Relaxed structures from a DFT study of interstitial H near the interface of amorphous HfO2 on amorphous InGaZn4O7

They can include metastable forms and reference structures, such as a clean host or a free molecule. Learned potentials proposed many of the starting structures, and made any amorphous part.

A periodic cell (Ga11HHf40In11O157Zn44, charge +1), relaxed in r2SCAN:
264
Lattice="11 0 0 0 11 0 0 0 26.5684" pbc="T T T"
O 4.392 8.615 0.15
O 10.953 7.109 0.544
O 2.956 6.479 0.67
In 1.479 2.505 0.85
O 6.783 8.975 0.923
O 9.734 9.492 0.874
Zn 7.337 7.113 1.104
Zn 0.184 10.771 1.063
O 6.185 5.548 1.318
Zn 5.913 1.798 1.423
O 1.298 4.469 1.487
Zn 2.871 8.366 1.46
O 5.178 10.985 1.521
O 1.867 9.954 1.572
In 8.008 10.52 1.569
O 10.872 1.569 2.032
Zn 4.437 6.022 1.967
Zn 3.345 0.064 2.169
Zn 10.185 7.926 2.164
O 7.812 1.444 2.311
O 2.643 1.864 2.482
Zn 5.548 9.168 2.511
O 5.422 3.24 2.591
O 8.915 4.126 2.682
Zn 6.941 4.373 2.696
Ga 9.313 2.361 2.77
O 8.441 7.255 2.776
O 4.273 7.805 2.886
Zn 1.496 5.181 3.224
O 3.472 5.429 3.624
O 0.136 6.524 3.637
O 7.076 9.971 3.59
Zn 1.002 1.839 3.711
In 3.754 3.22 3.738
O 10.258 9.191 3.931
O 4.048 10.588 4.021
In 9.073 5.71 4.112
Zn 5.841 0.259 4.401
Zn 8.211 8.644 4.381
O 9.966 1.884 4.52
O 1.738 3.522 4.461
O 7.113 4.903 4.629
Ga 3.665 7.066 4.6
O 2.224 8.365 4.587
Ga 0.432 7.973 4.746
Zn 10.116 10.951 4.731
O 5.064 2.072 5.036
O 1.309 0.315 5.089
Ga 2.774 10.049 5.156
Zn 6.381 3.39 5.472
O 8.3 7.213 5.663
O 5.075 7.42 5.741
Zn 1.074 4.7 5.925
O 10.075 4.975 5.86
Zn 9.583 3.086 6.088
Zn 6.547 6.171 6.093
O 8.952 10.472 6.212
O 2.401 6.101 6.274
O 6.065 10.892 6.437
Ga 1.229 1.385 6.621
O 0.137 7.926 6.557
Zn 4.7 1.337 6.769
O 7.795 2.483 6.769
Zn 5.411 9.028 6.757
O 0.467 3.004 6.944
O 5.345 4.531 6.862
O 3.342 9.534 6.88
Ga 7.728 0.584 6.986
In 9.485 6.579 7.309
Zn 10.324 9.569 7.33
O 2.886 1.18 7.421
Zn 3.713 5.313 7.487
Zn 2.04 7.687 7.518
O 0.207 0.295 7.705
O 7.595 5.622 7.991
In 6.571 3.742 8.419
O 6.404 8.446 8.41
Ga 2.697 10.499 8.446
O 5.252 2.082 8.495
Zn 0.595 3.863 8.735
O 10.627 5.526 8.743
O 9.528 8.382 8.715
O 3.514 6.914 8.848
O 1.52 9.105 8.824
O 7.739 0.413 8.85
O 2.559 4.157 8.906
Zn 3.339 2.399 9.214
Ga 0.283 0.891 9.442
Zn 4.619 8.399 9.458
Zn 5.758 0.632 9.612
In 7.918 9.406 9.641
O 4.208 10.301 9.591
In 6.71 6.533 9.657
O 10.517 2.515 9.798
O 2.058 0.819 9.861
O 5.332 4.924 10.035
Zn 8.607 1.651 10.187
In 0.052 8.93 10.325
O 10.121 10.825 10.338
O 7.37 3.168 10.389
In 3.261 5.529 10.454
Ga 10.254 5.929 10.469
O 8.414 6.163 10.896
O 5.912 7.989 10.921
O 4.117 2.091 11.031
O 0.564 7.072 11.066
O 6.642 10.675 11.107
H 6.094 9.86 11.187
Zn 5.57 3.394 11.367
O 8.908 8.871 11.452
In 3.314 10.986 11.535
Zn 8.369 4.329 11.657
O 10.386 4.531 11.696
Zn 10.748 2.631 11.81
O 1.577 9.764 11.898
O 2.25 4.557 12.051
O 9.01 1.555 12.214
O 3.663 6.825 12.177
Zn 2.053 7.939 12.235
Zn 9.389 10.613 12.214
Zn 2.745 2.653 12.381
Zn 8.268 7.435 12.569
O 4.672 9.721 12.614
Ga 5.096 7.904 12.677
O 1.005 1.791 12.943
Zn 0.544 5.423 13.058
Zn 6.264 10.822 13.148
O 5.119 4.015 13.171
O 3.704 0.935 13.448
O 6.539 7.008 13.443
O 8.155 4.085 13.554
Zn 3.445 5.129 13.598
Zn 1.007 10.845 13.698
O 6.513 1.642 13.764
Ga 8.265 2.254 13.833
O 1.355 7.082 13.801
O 10.184 9.942 13.846
O 9.521 6.65 13.868
Zn 6.459 5.072 14
O 7.173 9.559 14.276
O 2.922 3.197 14.371
Zn 10.72 8.095 14.359
O 10.902 4.239 14.602
Zn 4.012 10.265 14.65
Hf 4.771 2.264 14.685
O 4.502 8.185 14.714
O 2.147 9.681 14.861
Hf 1.116 2.678 14.984
O 9.313 1.499 15.138
Hf 9.265 5.243 15.341
O 3.088 5.73 15.44
Hf 8.748 10.307 15.372
Hf 2.556 7.68 15.452
O 0.982 0.831 15.575
O 7.254 5.869 15.625
Hf 6.505 7.821 15.557
O 4.745 0.684 16.001
O 5.077 3.762 16.041
O 8.462 8.324 16.116
O 8.188 3.73 16.211
O 0.636 7.906 16.175
O 7.519 0.457 16.512
O 10.253 9.97 16.609
O 1.81 3.3 16.794
Hf 1.304 10.267 16.877
O 5.373 6.578 17.017
O 5.859 9.108 17.003
Hf 3.361 4.627 17.142
O 9.806 6.004 17.115
Hf 8.712 2.051 17.221
O 2.9 8.789 17.181
Hf 6.595 4.704 17.386
Hf 10.095 8.006 17.488
Hf 5.835 0.074 17.664
O 1.934 0.7 18.071
O 10.23 3.499 18.061
Hf 4.462 7.926 18.201
O 10.151 1.013 18.273
O 7.235 2.86 18.327
O 2.956 6.242 18.301
Hf 0.889 2.302 18.516
O 4.876 4.271 18.502
O 0.328 9.382 18.649
O 7.675 5.798 18.731
O 8.736 8.664 18.914
O 7.494 0.299 18.982
O 4.727 9.882 18.968
O 5.079 1.491 19.201
O 2.306 3.811 19.193
Hf 9.554 5.099 19.186
O 0.253 6.825 19.295
Hf 9.351 10.6 19.567
O 5.627 7.418 19.835
Hf 4.176 3.232 20.095
Hf 1.82 5.672 20.088
Hf 7.197 1.985 20.319
Hf 7.651 7.694 20.309
O 8.637 3.632 20.381
Hf 1.065 8.78 20.386
O 0.617 1.997 20.514
O 2.742 7.567 20.606
O 2.383 10.318 20.556
Hf 4.344 10.972 20.558
O 10.937 4.666 20.737
O 8.974 1.118 20.84
O 8.964 6.396 20.936
O 5.887 3.413 21.107
O 10.866 10.346 21.053
O 3.32 1.672 21.181
O 3.554 4.993 21.187
O 8.338 9.513 21.281
O 6.154 0.514 21.426
Hf 9.998 2.738 21.576
Hf 4.677 7.375 21.674
Hf 1.571 0.719 21.842
O 4.691 9.443 21.893
O 10.943 7.982 22.057
O 6.692 7.987 22.169
O 1.394 5.939 22.311
Hf 10.204 5.894 22.474
O 5.731 5.878 22.641
O 7.848 2.53 22.665
Hf 6.569 10.041 22.728
Hf 9.87 9.864 22.846
O 10.831 1.151 22.949
O 1.723 3.256 22.96
Hf 6.534 4.065 22.973
O 1.633 9.718 22.993
Hf 2.947 4.68 23.146
O 10.29 3.94 23.208
O 8.264 5.484 23.442
O 3.554 7.275 23.363
Hf 1.525 7.708 23.464
O 4.615 3.478 23.63
O 8.269 10.883 23.557
O 2.363 0.995 23.779
O 8.825 8.262 23.78
Hf 7.097 7.073 24.1
O 5.715 0.587 24.232
Hf 0.532 2.471 24.492
O 10.948 6.716 24.472
O 6.035 8.883 24.514
Hf 7.754 1.507 24.653
O 10.777 9.667 24.728
Hf 4.058 1.884 24.857
Zn 9.131 4.142 24.905
O 2.453 5.676 24.869
O 7.174 3.574 24.972
Hf 1.836 10.432 24.988
O 9.54 2.092 25.111
O 5.588 6.112 25.259
O 2.145 8.417 25.284
Hf 3.904 7.166 25.478
O 2.389 2.911 25.587
Hf 9.847 8.092 25.637
O 10.977 4.104 25.747
O 3.653 0.024 25.773
O 8.182 7 25.911
O 0.819 0.869 26.059
Hf 5.552 10.184 26.069
O 7.281 0.392 26.316
Zn 5.903 4.4 26.268
O 5.102 2.604 26.384
Hf 1.094 5.631 26.416

A periodic cell (Ga11HHf40In11O157Zn44, net moment 1 μB), relaxed in r2SCAN:
264
Lattice="11 0 0 0 11 0 0 0 26.5684" pbc="T T T"
O 4.389 8.609 0.116
O 10.942 7.111 0.549
O 2.952 6.462 0.646
In 1.444 2.524 0.849
O 6.76 8.966 0.914
O 9.706 9.486 0.874
Zn 0.127 10.793 1.047
Zn 7.329 7.109 1.11
O 6.165 5.552 1.303
Zn 5.886 1.798 1.435
Zn 2.854 8.364 1.422
O 1.869 9.977 1.357
O 1.272 4.487 1.477
O 5.167 10.981 1.499
In 7.978 10.506 1.587
O 10.836 1.57 2.018
Zn 4.413 6.002 1.966
Zn 3.313 0.067 2.107
Zn 10.16 7.918 2.182
O 7.774 1.442 2.301
O 2.602 1.852 2.469
Zn 5.514 9.15 2.504
O 5.363 3.261 2.554
O 8.884 4.123 2.658
Zn 6.906 4.363 2.685
Ga 9.276 2.357 2.77
O 8.41 7.254 2.779
O 4.209 7.805 2.852
Zn 1.448 5.183 3.226
O 3.433 5.423 3.604
O 7.032 9.954 3.575
Zn 0.963 1.833 3.719
In 3.711 3.215 3.732
O 0.094 6.521 3.654
O 10.239 9.175 3.912
O 3.982 10.574 3.958
In 9.035 5.7 4.11
Zn 5.778 0.246 4.371
O 1.691 3.525 4.432
Zn 8.183 8.666 4.429
O 9.933 1.871 4.508
O 7.079 4.883 4.604
Ga 3.611 7.055 4.581
O 2.167 8.353 4.591
Zn 10.109 10.935 4.722
Ga 0.374 7.963 4.787
O 5.016 2.066 5.011
O 1.254 0.295 5.092
Ga 2.737 10.043 5.136
Zn 6.356 3.366 5.466
O 8.262 7.195 5.673
O 5.045 7.401 5.68
Zn 1.04 4.665 5.921
O 10.043 4.952 5.856
Zn 9.544 3.061 6.096
Zn 6.509 6.152 6.064
O 8.878 10.396 6.125
O 2.371 6.077 6.256
O 6.008 10.87 6.378
O 0.049 7.937 6.601
Ga 1.148 1.327 6.654
Zn 4.659 1.32 6.748
O 7.755 2.435 6.731
Zn 5.379 9 6.718
O 3.347 9.548 6.838
Ga 7.68 0.524 6.944
O 0.424 2.973 6.938
O 5.361 4.53 6.863
In 9.464 6.535 7.312
O 2.835 1.168 7.401
Zn 10.111 9.542 7.393
Zn 3.703 5.277 7.472
Zn 2.017 7.624 7.495
O 0.102 0.245 7.742
O 7.653 5.526 7.985
O 6.357 8.368 8.337
In 6.594 3.66 8.399
Ga 2.711 10.488 8.42
O 5.215 2.046 8.48
Zn 0.619 3.872 8.722
O 10.723 5.599 8.744
O 7.732 0.302 8.768
O 3.507 6.88 8.832
O 1.601 9.044 8.782
O 2.582 4.147 8.877
O 9.422 8.428 8.917
Zn 3.299 2.366 9.193
Zn 4.617 8.367 9.413
Ga 0.212 0.909 9.462
Zn 5.731 0.578 9.586
In 6.711 6.476 9.577
O 4.214 10.27 9.574
O 2.022 0.746 9.83
O 10.64 2.576 9.825
In 7.667 9.384 9.822
O 5.337 4.901 10.025
In 0.167 8.966 10.231
O 7.345 3.151 10.416
In 3.292 5.5 10.439
O 10.137 10.774 10.435
Zn 8.201 1.39 10.467
Ga 10.272 5.952 10.459
O 6.015 8.001 10.842
O 8.419 6.15 10.877
O 4.048 2.112 11.031
O 6.831 0.042 11.094
O 0.43 7.18 11.191
Zn 5.55 3.377 11.357
In 3.345 10.991 11.505
Zn 8.41 4.259 11.626
O 10.397 4.581 11.716
Zn 10.787 2.675 11.775
O 8.546 8.985 11.851
O 1.615 9.774 11.913
O 2.246 4.605 12.069
O 3.714 6.859 12.13
Zn 2.09 7.943 12.232
O 9.083 1.645 12.291
Zn 9.645 10.753 12.287
Zn 2.726 2.683 12.382
Zn 8.307 7.135 12.597
Ga 5.171 7.94 12.559
H 7.91 9.268 12.558
O 4.689 9.722 12.594
Zn 6.27 10.893 12.949
O 1.009 1.806 12.96
Zn 0.54 5.459 13.088
O 5.111 4.014 13.168
O 6.52 7.003 13.446
O 3.728 0.928 13.455
O 8.171 4.129 13.563
Zn 3.461 5.149 13.594
Zn 1.117 10.863 13.713
O 6.536 1.67 13.805
O 1.408 7.105 13.821
Ga 8.277 2.3 13.89
O 9.6 6.634 13.92
O 10.261 9.967 13.89
Zn 6.446 5.048 14.026
O 7.206 9.629 14.164
O 2.928 3.203 14.379
Zn 10.772 8.121 14.353
O 10.916 4.248 14.634
Zn 4.08 10.253 14.617
Hf 4.781 2.256 14.683
O 4.517 8.212 14.756
O 2.194 9.699 14.899
Hf 1.123 2.679 14.985
O 9.335 1.521 15.181
Hf 9.28 5.224 15.379
O 3.114 5.742 15.443
Hf 8.742 10.334 15.35
Hf 2.589 7.698 15.473
Hf 6.486 7.82 15.545
O 1.006 0.839 15.595
O 7.27 5.88 15.627
O 4.749 0.7 16.025
O 5.094 3.776 16.041
O 8.448 8.359 16.081
O 8.182 3.72 16.225
O 0.65 7.94 16.191
O 7.511 0.464 16.497
O 10.242 9.997 16.608
O 1.821 3.303 16.801
Hf 1.307 10.274 16.883
O 5.392 6.593 17.014
O 5.875 9.12 16.999
Hf 3.374 4.623 17.131
O 9.809 6.03 17.137
O 2.897 8.793 17.226
Hf 8.707 2.033 17.255
Hf 6.6 4.707 17.395
Hf 10.074 8.045 17.463
Hf 5.84 0.084 17.659
O 1.947 0.696 18.09
O 10.236 3.51 18.063
Hf 4.476 7.936 18.206
O 10.172 1.024 18.285
O 2.973 6.237 18.296
O 7.241 2.889 18.351
Hf 0.903 2.303 18.516
O 4.883 4.276 18.504
O 7.679 5.809 18.745
O 0.292 9.405 18.659
O 8.717 8.676 18.899
O 7.535 0.35 18.954
O 4.755 9.882 18.976
O 5.083 1.492 19.202
O 2.319 3.805 19.2
Hf 9.561 5.102 19.194
O 0.293 6.856 19.325
Hf 9.373 10.6 19.574
O 5.635 7.416 19.834
Hf 4.183 3.225 20.093
Hf 1.841 5.673 20.084
Hf 7.214 1.996 20.337
Hf 7.659 7.69 20.302
O 8.653 3.642 20.393
Hf 1.065 8.762 20.375
O 0.642 1.99 20.517
O 2.761 7.567 20.604
O 2.394 10.303 20.57
Hf 4.352 10.97 20.561
O 10.955 4.665 20.726
O 8.995 1.125 20.841
O 8.987 6.406 20.932
O 5.891 3.419 21.107
O 10.884 10.342 21.062
O 3.336 1.664 21.198
O 3.564 4.988 21.189
O 8.357 9.515 21.272
O 6.173 0.506 21.409
Hf 10.03 2.739 21.569
Hf 4.686 7.379 21.674
Hf 1.583 0.705 21.858
O 4.705 9.445 21.896
O 10.957 7.986 22.061
O 6.709 7.989 22.159
O 1.402 5.938 22.307
Hf 10.214 5.897 22.478
O 5.743 5.883 22.629
O 7.835 2.526 22.655
Hf 6.59 10.04 22.721
O 10.832 1.151 22.942
O 1.724 3.239 22.948
Hf 9.89 9.867 22.858
Hf 6.538 4.068 22.976
O 1.633 9.722 23.03
Hf 2.942 4.667 23.138
O 10.297 3.943 23.198
O 8.273 5.486 23.435
O 3.566 7.287 23.363
Hf 1.536 7.707 23.468
O 8.283 10.888 23.548
O 4.618 3.479 23.625
O 2.341 0.987 23.807
O 8.837 8.264 23.777
Hf 7.107 7.075 24.095
O 5.726 0.584 24.214
Hf 0.539 2.455 24.492
O 10.948 6.715 24.472
O 6.059 8.885 24.499
Hf 7.749 1.502 24.653
O 2.447 5.671 24.847
O 10.768 9.678 24.751
Hf 4.055 1.883 24.852
Zn 9.14 4.136 24.899
O 7.185 3.577 24.967
Hf 1.838 10.42 25.048
O 9.539 2.092 25.096
O 5.595 6.1 25.239
O 2.13 8.39 25.295
Hf 3.908 7.146 25.469
O 2.4 2.913 25.591
Hf 9.841 8.097 25.648
O 10.985 4.098 25.738
O 3.672 0.026 25.76
O 8.177 7.003 25.909
O 0.8 0.892 26.05
Hf 5.563 10.177 26.059
O 7.299 0.367 26.3
Zn 5.91 4.394 26.268
O 5.125 2.589 26.362
Hf 1.087 5.643 26.403

A periodic cell (Ga11HHf40In11O157Zn44, net moment 1 μB), relaxed in r2SCAN:
264
Lattice="11 0 0 0 11 0 0 0 26.5684" pbc="T T T"
O 4.392 8.605 0.116
O 10.941 7.106 0.543
O 2.955 6.456 0.648
In 1.471 2.508 0.857
O 6.764 8.963 0.918
O 9.71 9.485 0.87
Zn 7.331 7.104 1.114
Zn 0.137 10.786 1.058
O 6.17 5.544 1.308
Zn 5.889 1.79 1.446
Zn 2.87 8.358 1.446
O 1.879 9.969 1.363
O 1.277 4.472 1.471
O 5.17 10.972 1.515
In 7.983 10.502 1.593
O 10.848 1.565 2.02
Zn 4.42 5.993 1.975
Zn 3.32 0.047 2.138
Zn 10.153 7.908 2.178
O 7.786 1.439 2.298
O 2.618 1.84 2.479
Zn 5.53 9.132 2.52
O 5.373 3.248 2.572
O 8.889 4.12 2.659
Zn 6.912 4.355 2.695
Ga 9.286 2.356 2.772
O 8.409 7.247 2.779
O 4.226 7.788 2.862
Zn 1.452 5.166 3.222
O 3.436 5.406 3.601
O 0.095 6.505 3.633
O 7.038 9.951 3.582
Zn 0.969 1.825 3.72
In 3.721 3.203 3.751
O 10.244 9.17 3.901
O 3.982 10.557 3.991
In 9.033 5.697 4.116
Zn 5.778 0.23 4.387
O 1.696 3.516 4.43
O 9.937 1.867 4.509
O 2.177 8.345 4.542
Zn 8.194 8.674 4.452
O 7.082 4.862 4.618
Ga 3.6 7.026 4.604
Zn 10.113 10.931 4.718
Ga 0.391 7.95 4.755
O 5.02 2.044 5.03
O 1.257 0.281 5.082
Ga 2.729 10.016 5.157
Zn 6.364 3.344 5.477
O 8.264 7.183 5.667
O 5.046 7.372 5.694
Zn 1.038 4.674 5.911
O 10.043 4.947 5.856
Zn 9.548 3.053 6.104
Zn 6.516 6.125 6.087
O 8.876 10.373 6.111
O 2.379 6.083 6.237
O 5.992 10.835 6.394
Ga 1.17 1.331 6.636
O 0.091 7.921 6.565
O 7.758 2.398 6.747
Zn 5.356 8.971 6.727
Zn 4.66 1.3 6.77
Ga 7.677 0.484 6.947
O 0.447 2.977 6.918
O 5.343 4.486 6.874
O 3.273 9.465 6.876
In 9.463 6.551 7.316
Zn 10.194 9.544 7.348
O 2.838 1.107 7.401
Zn 3.694 5.273 7.457
Zn 1.977 7.653 7.53
O 0.086 0.278 7.703
O 7.634 5.498 7.96
O 6.335 8.336 8.349
In 6.585 3.621 8.409
O 5.199 2.009 8.523
Ga 2.654 10.439 8.462
Zn 0.625 3.863 8.703
O 10.701 5.566 8.73
O 9.403 8.374 8.741
O 7.674 0.251 8.777
O 3.46 6.877 8.823
O 2.587 4.127 8.876
O 1.456 9.068 8.852
Zn 3.297 2.342 9.196
Ga 0.204 0.91 9.435
Zn 4.614 8.321 9.402
Zn 5.742 0.506 9.582
In 6.731 6.415 9.59
O 4.181 10.237 9.595
O 2.016 0.769 9.829
O 10.658 2.586 9.812
In 7.712 9.311 9.775
O 5.315 4.868 10.03
In 10.922 8.918 10.295
O 7.34 3.104 10.438
In 3.264 5.495 10.421
O 10.091 10.861 10.407
Zn 8.208 1.335 10.478
Ga 10.282 5.88 10.463
O 8.431 6.098 10.879
O 6.015 7.894 10.865
O 4.003 2.118 11.091
O 0.509 7.1 11.107
O 6.825 10.973 11.156
Zn 5.547 3.366 11.37
H 5.346 9.622 11.386
In 3.241 0.055 11.545
O 8.904 8.845 11.494
Zn 8.403 4.248 11.642
O 10.403 4.521 11.731
Zn 10.752 2.591 11.765
O 1.599 9.786 11.968
O 2.216 4.64 12.082
O 3.676 6.814 12.142
Zn 2.051 7.931 12.161
O 4.787 9.605 12.182
Zn 9.338 10.6 12.247
O 9.076 1.589 12.331
Zn 2.644 2.76 12.308
Zn 8.31 7.342 12.527
Ga 5.142 7.806 12.638
O 1.044 1.763 12.942
Zn 0.512 5.477 13.074
Zn 6.226 10.947 13.062
O 5.142 4.035 13.186
O 4.12 0.681 13.48
O 6.578 7.004 13.464
O 8.215 4.141 13.585
Zn 3.475 5.128 13.581
Zn 1 10.818 13.695
O 1.369 7.149 13.794
O 6.615 1.724 13.899
Ga 8.349 2.319 13.921
O 9.562 6.656 13.885
O 10.17 9.969 13.88
Zn 6.499 5.059 14.034
O 2.974 3.055 14.296
O 7.098 9.66 14.294
Zn 10.72 8.134 14.351
O 10.942 4.255 14.638
O 4.497 8.292 14.588
Hf 4.847 2.287 14.712
O 2.17 9.738 14.912
Zn 4.066 10.301 14.909
Hf 1.14 2.669 14.975
O 9.375 1.544 15.233
Hf 9.289 5.25 15.349
O 3.098 5.745 15.408
Hf 2.557 7.708 15.417
Hf 8.72 10.348 15.377
Hf 6.517 7.872 15.53
O 0.981 0.847 15.598
O 7.282 5.911 15.651
O 5.109 3.821 16.044
O 4.736 0.796 16.135
O 8.445 8.366 16.102
O 8.198 3.753 16.24
O 0.648 7.937 16.177
O 7.527 0.499 16.543
O 10.234 9.99 16.624
O 1.875 3.308 16.763
Hf 1.292 10.282 16.883
O 5.357 6.628 16.979
O 5.817 9.162 16.957
Hf 3.391 4.664 17.139
O 9.812 6.034 17.124
O 2.916 8.808 17.169
Hf 8.736 2.072 17.267
Hf 6.622 4.735 17.399
Hf 10.095 8.034 17.488
Hf 5.86 0.118 17.709
O 1.96 0.701 18.079
O 10.267 3.524 18.071
Hf 4.468 7.955 18.193
O 10.188 1.031 18.295
O 2.966 6.271 18.299
O 7.256 2.914 18.364
Hf 0.928 2.314 18.507
O 4.896 4.309 18.508
O 7.691 5.849 18.75
O 0.329 9.39 18.662
O 8.729 8.691 18.906
O 7.534 0.358 19.002
O 4.766 9.896 18.992
O 5.097 1.512 19.221
O 2.331 3.831 19.173
Hf 9.582 5.129 19.192
O 0.257 6.833 19.29
Hf 9.373 10.618 19.587
O 5.629 7.428 19.827
Hf 4.194 3.248 20.092
Hf 1.831 5.685 20.087
Hf 7.66 7.695 20.297
Hf 7.228 2.023 20.365
O 8.671 3.664 20.402
Hf 1.08 8.798 20.398
O 0.667 2.007 20.506
O 2.747 7.577 20.616
O 2.404 10.329 20.579
Hf 4.364 10.989 20.579
O 10.972 4.675 20.724
O 9.014 1.149 20.853
O 8.989 6.417 20.94
O 5.894 3.448 21.11
O 10.89 10.365 21.065
O 3.347 1.689 21.203
O 3.549 4.991 21.191
O 8.362 9.529 21.279
O 6.178 0.524 21.428
Hf 10.061 2.763 21.561
Hf 4.69 7.391 21.675
Hf 1.595 0.733 21.87
O 4.709 9.456 21.903
O 10.962 7.997 22.055
O 6.712 7.997 22.154
O 1.398 5.941 22.311
Hf 10.205 5.913 22.494
O 5.741 5.895 22.626
O 7.813 2.534 22.656
Hf 6.6 10.045 22.725
O 10.839 1.165 22.943
O 1.709 3.226 22.938
Hf 9.896 9.876 22.861
Hf 6.531 4.082 22.991
O 1.635 9.727 23.026
Hf 2.925 4.659 23.139
O 10.29 3.958 23.197
O 8.266 5.493 23.444
O 3.569 7.294 23.364
Hf 1.541 7.712 23.467
O 4.61 3.487 23.631
O 8.289 10.897 23.555
O 2.358 0.987 23.811
O 8.841 8.268 23.773
Hf 7.105 7.086 24.1
O 5.726 0.594 24.222
Hf 0.531 2.459 24.505
O 10.945 6.725 24.464
O 6.069 8.897 24.501
Hf 7.743 1.507 24.659
O 2.44 5.672 24.843
O 10.773 9.684 24.751
Hf 4.063 1.884 24.86
Zn 9.134 4.143 24.903
O 7.183 3.58 24.977
O 9.537 2.097 25.098
Hf 1.846 10.421 25.05
O 5.597 6.102 25.238
O 2.132 8.392 25.294
Hf 3.905 7.142 25.474
O 2.396 2.92 25.588
Hf 9.844 8.103 25.65
O 10.977 4.109 25.729
O 3.674 0.029 25.771
O 8.177 7.013 25.909
O 0.804 0.891 26.052
Hf 5.563 10.177 26.071
O 7.298 0.368 26.305
Zn 5.911 4.395 26.278
O 5.122 2.592 26.375
Hf 1.089 5.638 26.409
